Relaxed surfaces of Nb5S4 (I4/m)

Miller indices refer to the conventional cell with roughly a = 9.6 Å, c = 3.3 Å. A slab's termination, or an adsorbate's site, needn't be the most stable one. Unless it was free, the lattice is the bulk crystal's, which may come from another functional.

A (120) slab (50 Nb and 40 S atoms), relaxed in r2SCAN:
90
Lattice="6.6639 0 0 0 21.6098 0 0 0 28.6776" pbc="T T F"
S 3.333 20.962 6.819
S 0.002 21.052 7.209
Nb 1.839 1.004 8.076
Nb 4.83 1.004 8.077
Nb 1.866 20.014 8.707
Nb 4.802 20.015 8.703
S 0.005 2.611 9.154
S 3.334 2.642 9.294
S 1.671 5.86 9.473
S 4.999 5.972 9.561
Nb 0.001 0.053 9.882
Nb 3.336 0.08 10.107
S 0.002 19.115 10.345
Nb 0.103 7.592 10.413
Nb 3.237 7.59 10.42
S 3.335 19.062 10.54
Nb 0.02 4.484 10.942
Nb 3.319 4.525 10.962
Nb 1.596 2.014 11.107
Nb 5.074 2.022 11.105
S 5.011 9.093 11.51
S 1.654 9.154 11.561
S 3.338 12.184 11.77
S 0.002 12.45 11.758
Nb 1.64 20.479 11.926
Nb 5.027 20.479 11.932
Nb 1.663 6.425 12.181
Nb 5.005 6.466 12.165
Nb 1.881 14.087 12.519
Nb 4.789 14.09 12.527
S 0 0.698 12.594
S 3.336 0.724 12.641
S 1.658 3.844 12.789
S 5.008 3.87 12.777
Nb 1.563 10.965 13.275
Nb 5.107 10.961 13.265
Nb 0.014 8.343 13.408
Nb 3.323 8.383 13.408
S 0.006 15.649 13.519
S 3.333 15.85 13.465
S 5.006 18.838 13.787
S 1.663 18.856 13.786
Nb 3.351 5.245 14.157
Nb 6.651 5.25 14.199
Nb 0 13.101 14.272
Nb 3.337 12.811 14.353
Nb 6.651 20.669 14.427
Nb 3.354 20.666 14.466
S 1.682 7.061 14.838
S 4.983 7.077 14.835
S 3.332 10.263 15.104
S 0.004 10.06 15.165
Nb 0.013 17.529 15.211
Nb 3.322 17.573 15.22
Nb 1.775 14.947 15.352
Nb 4.893 14.951 15.36
S 5.006 0.436 15.845
S 1.663 0.462 15.834
S 3.334 3.578 15.979
S 6.663 3.611 16.044
Nb 1.455 11.824 16.107
Nb 5.212 11.821 16.099
Nb 1.655 19.49 16.443
Nb 5.013 19.449 16.458
Nb 1.646 5.438 16.695
Nb 5.019 5.438 16.689
S 3.334 13.464 16.866
S 6.663 13.725 16.856
S 1.678 16.759 17.062
S 4.992 16.821 17.11
Nb 1.607 2.287 17.521
Nb 5.06 2.279 17.524
Nb 0.018 21.439 17.677
Nb 3.319 21.388 17.66
S 3.334 6.861 18.084
Nb 0.104 18.31 18.21
Nb 3.239 18.336 18.202
S 0 6.796 18.274
Nb 3.335 4.229 18.517
Nb -0.001 4.251 18.738
S 5.013 19.941 19.061
S 1.654 20.053 19.145
S 3.332 1.659 19.336
S 0.003 1.699 19.472
Nb 1.865 5.904 19.914
Nb 4.8 5.903 19.917
Nb 1.838 3.304 20.549
Nb 4.828 3.304 20.548
S 0.001 4.867 21.411
S 3.332 4.958 21.804

A (310) slab (40 Nb and 32 S atoms), relaxed in r2SCAN:
72
Lattice="6.6639 0 0 1.666 15.2804 0 0 0 28.5913" pbc="T T F"
S 5.008 7.916 7.01
S 1.676 7.706 7.346
Nb 3.534 5.913 7.651
Nb 6.48 5.911 7.652
S 5.014 3.932 8.232
S 1.67 4.114 8.155
Nb 3.512 8.174 9.068
Nb 6.505 8.179 9.069
Nb 1.671 6.21 9.673
Nb 5.012 6.066 9.83
S 3.339 1.481 10.226
Nb 3.309 3.92 10.195
Nb 6.706 3.899 10.205
S 6.667 1.402 10.315
Nb 3.448 14.865 10.695
Nb 6.558 14.862 10.687
S 1.675 8.523 10.956
S 5.009 8.465 11.067
S 1.673 13.113 11.249
S 5 12.985 11.317
Nb 3.303 6.735 11.939
Nb 6.715 6.741 11.947
S 1.676 4.744 11.965
S 5.004 4.699 12.04
Nb 1.713 2.217 12.131
Nb 4.959 2.196 12.139
Nb 0.002 0.012 12.734
Nb 5.003 15.252 12.794
Nb 3.316 13.071 13.306
Nb 6.689 13.062 13.296
Nb 1.655 8.595 13.53
Nb 5.029 8.611 13.549
S 3.332 10.595 13.477
S 6.683 10.585 13.469
S 3.331 2.298 14.106
S 6.675 2.306 14.077
S 3.347 6.863 14.443
S 6.667 6.854 14.471
Nb 1.649 0.549 14.999
Nb 5.023 0.566 15.019
S 5.012 13.846 15.072
S 1.661 13.856 15.08
Nb 5.028 11.37 15.243
Nb 1.655 11.379 15.252
Nb 6.676 9.148 15.815
Nb 3.34 9.189 15.755
Nb 4.965 6.944 16.417
Nb 1.719 6.965 16.409
S 1.674 4.461 16.509
Nb 3.375 2.426 16.61
Nb 6.627 2.42 16.602
S 5.002 4.416 16.584
S 3.344 11.456 17.231
S 6.671 11.328 17.3
S 1.669 0.696 17.481
S 5.003 0.638 17.593
Nb 1.786 9.579 17.862
Nb 4.896 9.576 17.854
S 6.675 7.759 18.234
Nb 6.636 5.261 18.344
S 3.339 7.68 18.323
Nb 3.369 5.241 18.354
Nb 1.666 3.094 18.719
Nb 5.007 2.95 18.876
Nb 0.173 0.981 19.48
Nb 3.166 0.986 19.481
S 1.664 5.229 20.317
S 5.008 5.046 20.394
Nb 3.144 3.247 20.898
Nb 6.862 3.25 20.897
S 5.002 1.454 21.203
S 1.67 1.244 21.539

A (130) slab (40 Nb and 32 S atoms), relaxed in r2SCAN:
72
Lattice="6.6639 0 0 1.666 15.2804 0 0 0 29.3348" pbc="T T F"
S 1.672 15.066 6.866
S 5.005 15.097 7.267
Nb 1.502 1.243 8.343
Nb 5.175 1.244 8.344
Nb 3.138 13.861 8.598
Nb 6.871 13.861 8.6
S 3.339 2.682 9.628
S 6.67 2.694 9.778
Nb 3.339 0.045 9.999
S 5.004 12.738 10.094
Nb 0.008 0.041 10.225
S 1.673 12.654 10.28
S 1.679 5.899 10.414
S 4.998 5.944 10.437
Nb 1.751 1.823 11.483
Nb 4.926 1.825 11.484
Nb 3.303 7.478 11.518
Nb 6.705 7.465 11.522
Nb 3.339 4.315 11.637
Nb 6.67 4.359 11.662
Nb 3.363 13.862 11.858
Nb 6.646 13.862 11.855
S 3.339 0.305 12.766
S 6.669 0.33 12.82
S 1.675 8.848 12.826
S 5.004 8.827 12.806
Nb 1.682 6.094 13.114
Nb 4.996 6.108 13.113
S 1.679 3.442 13.367
S 4.999 3.445 13.371
S 3.335 11.954 13.456
S 6.674 11.958 13.455
Nb 4.999 13.693 14.338
Nb 1.68 13.687 14.376
Nb 3.333 7.862 14.602
Nb 6.678 7.856 14.597
Nb 1.666 10.477 14.688
Nb 5.011 10.471 14.684
Nb 3.344 4.64 14.948
Nb 6.663 4.645 14.909
S 1.669 6.374 15.83
S 5.009 6.379 15.83
S 3.345 14.888 15.915
S 6.665 14.891 15.919
Nb 3.348 12.225 16.173
Nb 6.662 12.239 16.172
S 3.338 2.748 16.52
S 6.672 2.722 16.466
S 3.339 9.505 16.479
S 6.669 9.484 16.46
Nb 1.697 4.471 17.431
Nb 4.981 4.471 17.428
Nb 1.674 13.973 17.624
Nb 5.004 14.018 17.649
Nb 1.752 1.227 17.802
Nb 4.926 1.229 17.803
Nb 1.639 10.868 17.764
Nb 5.041 10.854 17.768
S 3.345 12.389 18.848
S 6.664 12.434 18.872
S 6.67 5.678 19.006
Nb 6.67 3.011 19.061
S 3.34 5.595 19.192
Nb 3.339 3.007 19.287
S 6.672 0.359 19.507
S 3.339 0.37 19.658
Nb 1.472 4.472 20.686
Nb 5.205 4.472 20.687
Nb 1.503 1.808 20.942
Nb 5.175 1.809 20.942
S 3.339 3.235 22.019
S 6.672 3.267 22.42
